Relaxed structures from a DFT study of Ta on Co's site at the basal ⟨a⟩ edge dislocation in Co (P63/mmc)

They can include metastable forms and reference structures, such as a clean host or a free molecule. Learned potentials proposed many of the starting structures, and made any amorphous part.

The defect in the perfect supercell (Co255Ta, net moment 418 μB), relaxed in RPBE with the first 22 atoms held:
256
Lattice="20.1267 0 0 10.0633 16.312 0 0 0 8.7151" pbc="T T T"
Co 8.805 6.117 0.726
Co 11.321 6.117 0.726
Co 18.869 10.195 0.726
Co 21.385 10.195 0.726
Co 10.063 0 1.453
Co 10.063 4.078 1.453
Co 20.127 12.234 1.453
Co 10.063 2.039 2.905
Co 10.063 6.117 2.905
Co 20.127 10.195 2.905
Co 20.126 14.273 2.905
Co 8.805 6.117 5.084
Co 11.321 6.117 5.084
Co 18.869 10.195 5.084
Co 21.385 10.195 5.084
Co 10.063 0 5.81
Co 10.063 4.078 5.81
Co 20.127 12.234 5.81
Co 10.063 2.039 7.263
Co 10.063 6.117 7.263
Co 20.127 10.195 7.263
Co 20.126 14.273 7.263
Co 3.792 2.046 0.728
Co 6.299 2.041 0.725
Co 8.809 2.041 0.726
Co 11.319 2.041 0.726
Co 13.829 2.042 0.726
Co 16.337 2.045 0.728
Co 1.298 2.101 0.712
Co 18.829 2.1 0.712
Co 3.777 6.123 0.727
Co 6.292 6.118 0.727
Co 13.836 6.118 0.727
Co 16.35 6.123 0.727
Co 18.868 6.121 0.73
Co 21.386 6.121 0.73
Co 6.287 10.19 0.727
Co 8.805 10.191 0.73
Co 11.323 10.191 0.73
Co 13.84 10.19 0.727
Co 16.355 10.194 0.727
Co 23.899 10.194 0.727
Co 8.766 14.211 0.712
Co 11.362 14.212 0.711
Co 13.855 14.266 0.728
Co 16.363 14.271 0.726
Co 18.872 14.271 0.726
Co 21.383 14.272 0.726
Co 23.893 14.271 0.725
Co 26.4 14.266 0.728
Ta 0 0.001 1.459
Co 2.587 0 1.45
Co 5.056 0 1.45
Co 7.558 0 1.452
Co 12.567 0 1.452
Co 15.069 0 1.451
Co 17.539 -0.001 1.451
Co 2.526 4.096 1.46
Co 5.037 4.082 1.453
Co 7.549 4.079 1.452
Co 12.575 4.079 1.452
Co 15.087 4.082 1.453
Co 17.598 4.096 1.46
Co 20.125 4.076 1.456
Co 5.03 8.156 1.454
Co 7.546 8.154 1.453
Co 10.062 8.153 1.453
Co 12.578 8.154 1.453
Co 15.093 8.156 1.454
Co 17.609 8.158 1.453
Co 20.125 8.159 1.453
Co 22.641 8.158 1.453
Co 7.535 12.216 1.46
Co 10.062 12.236 1.456
Co 12.589 12.216 1.46
Co 15.1 12.229 1.453
Co 17.613 12.233 1.452
Co 22.639 12.233 1.452
Co 25.151 12.229 1.453
Co 2.502 2.026 2.901
Co 5.034 2.041 2.904
Co 7.55 2.039 2.905
Co 12.578 2.04 2.905
Co 15.094 2.041 2.905
Co 17.626 2.026 2.901
Co 5.031 6.116 2.907
Co 7.548 6.116 2.906
Co 12.579 6.116 2.906
Co 15.095 6.116 2.907
Co 17.61 6.125 2.909
Co 20.127 6.12 2.91
Co 22.644 6.125 2.909
Co 7.547 10.187 2.909
Co 10.064 10.192 2.91
Co 12.581 10.187 2.909
Co 15.095 10.196 2.907
Co 17.611 10.196 2.906
Co 22.642 10.196 2.906
Co 25.159 10.196 2.907
Co 12.565 14.287 2.901
Co 15.097 14.271 2.905
Co 17.613 14.272 2.905
Co 22.641 14.273 2.905
Co 25.158 14.271 2.904
Co 27.69 14.286 2.901
Co 20.127 2.098 2.957
Co 10.064 14.213 2.957
Co 3.791 0 3.633
Co 6.298 -0.001 3.631
Co 8.807 0 3.632
Co 11.318 0 3.631
Co 13.826 0 3.631
Co 16.334 0 3.633
Co 3.775 4.074 3.631
Co 6.29 4.078 3.631
Co 8.805 4.078 3.631
Co 11.319 4.078 3.631
Co 13.834 4.078 3.631
Co 16.349 4.074 3.631
Co 18.857 4.095 3.639
Co 21.393 4.095 3.639
Co 6.287 8.152 3.632
Co 8.804 8.153 3.632
Co 11.319 8.154 3.632
Co 13.836 8.152 3.632
Co 16.35 8.159 3.632
Co 18.867 8.158 3.632
Co 21.383 8.158 3.632
Co 23.9 8.159 3.632
Co 8.794 12.217 3.639
Co 11.33 12.216 3.64
Co 13.838 12.238 3.631
Co 16.354 12.234 3.631
Co 18.869 12.233 3.631
Co 21.383 12.234 3.631
Co 23.897 12.234 3.631
Co 26.412 12.237 3.631
Co 1.29 -0.001 3.693
Co 18.835 -0.001 3.692
Co 1.263 2.046 5.107
Co 3.777 2.042 5.081
Co 6.294 2.039 5.083
Co 8.808 2.04 5.083
Co 11.32 2.04 5.083
Co 13.834 2.039 5.083
Co 16.351 2.042 5.081
Co 18.865 2.045 5.107
Co 3.775 6.119 5.084
Co 6.29 6.116 5.085
Co 13.836 6.116 5.085
Co 16.352 6.119 5.084
Co 18.869 6.122 5.091
Co 21.384 6.122 5.091
Co 6.288 10.193 5.084
Co 8.807 10.19 5.091
Co 11.321 10.19 5.091
Co 13.839 10.193 5.084
Co 16.354 10.196 5.085
Co 23.9 10.196 5.084
Co 8.802 14.266 5.107
Co 11.327 14.266 5.107
Co 13.841 14.27 5.081
Co 16.357 14.273 5.083
Co 18.871 14.272 5.083
Co 21.384 14.273 5.083
Co 23.898 14.273 5.083
Co 26.414 14.27 5.081
Co -0.001 0 5.822
Co 2.538 0 5.817
Co 5.045 0 5.809
Co 7.553 0 5.809
Co 12.572 0 5.809
Co 15.08 0 5.809
Co 17.587 -0.001 5.816
Co 2.52 4.086 5.812
Co 5.033 4.079 5.809
Co 7.548 4.078 5.809
Co 12.576 4.078 5.809
Co 15.091 4.079 5.809
Co 17.604 4.085 5.812
Co 20.125 4.077 5.812
Co 5.03 8.156 5.81
Co 7.545 8.154 5.81
Co 10.062 8.151 5.81
Co 12.578 8.153 5.81
Co 15.093 8.156 5.81
Co 17.608 8.158 5.81
Co 20.125 8.161 5.81
Co 22.642 8.158 5.81
Co 7.541 12.226 5.812
Co 10.062 12.234 5.812
Co 12.584 12.226 5.812
Co 15.097 12.233 5.81
Co 17.612 12.234 5.809
Co 22.64 12.234 5.809
Co 25.155 12.233 5.809
Co 2.531 2.047 7.263
Co 5.04 2.042 7.261
Co 7.552 2.04 7.262
Co 12.575 2.04 7.261
Co 15.088 2.042 7.261
Co 17.597 2.047 7.263
Co 20.127 2.029 7.294
Co 5.034 6.118 7.262
Co 7.548 6.116 7.263
Co 12.579 6.116 7.263
Co 15.093 6.118 7.262
Co 17.607 6.124 7.265
Co 20.127 6.126 7.267
Co 22.646 6.124 7.265
Co 7.544 10.188 7.265
Co 10.064 10.186 7.267
Co 12.583 10.188 7.265
Co 15.097 10.194 7.262
Co 17.612 10.196 7.263
Co 22.642 10.196 7.263
Co 25.157 10.194 7.262
Co 10.065 14.284 7.294
Co 12.595 14.266 7.263
Co 15.104 14.27 7.261
Co 17.616 14.272 7.262
Co 22.639 14.272 7.261
Co 25.152 14.27 7.261
Co 27.66 14.265 7.263
Co 1.3 0.001 7.946
Co 18.826 0 7.945
Co 3.798 0 7.987
Co 6.301 0 7.986
Co 8.808 0 7.988
Co 11.317 0 7.988
Co 13.824 0 7.986
Co 16.327 0 7.987
Co 3.775 4.083 7.992
Co 6.291 4.079 7.988
Co 8.805 4.078 7.988
Co 11.319 4.079 7.988
Co 13.833 4.08 7.988
Co 16.349 4.083 7.992
Co 18.866 4.097 7.98
Co 21.384 4.096 7.981
Co 6.287 8.153 7.989
Co 8.803 8.153 7.989
Co 11.32 8.153 7.989
Co 13.837 8.153 7.989
Co 16.35 8.159 7.989
Co 18.867 8.158 7.989
Co 21.384 8.159 7.989
Co 23.9 8.159 7.989
Co 8.803 12.215 7.981
Co 11.321 12.215 7.981
Co 13.839 12.229 7.991
Co 16.354 12.232 7.988
Co 18.869 12.233 7.988
Co 21.382 12.233 7.988
Co 23.896 12.232 7.988
Co 26.412 12.229 7.991
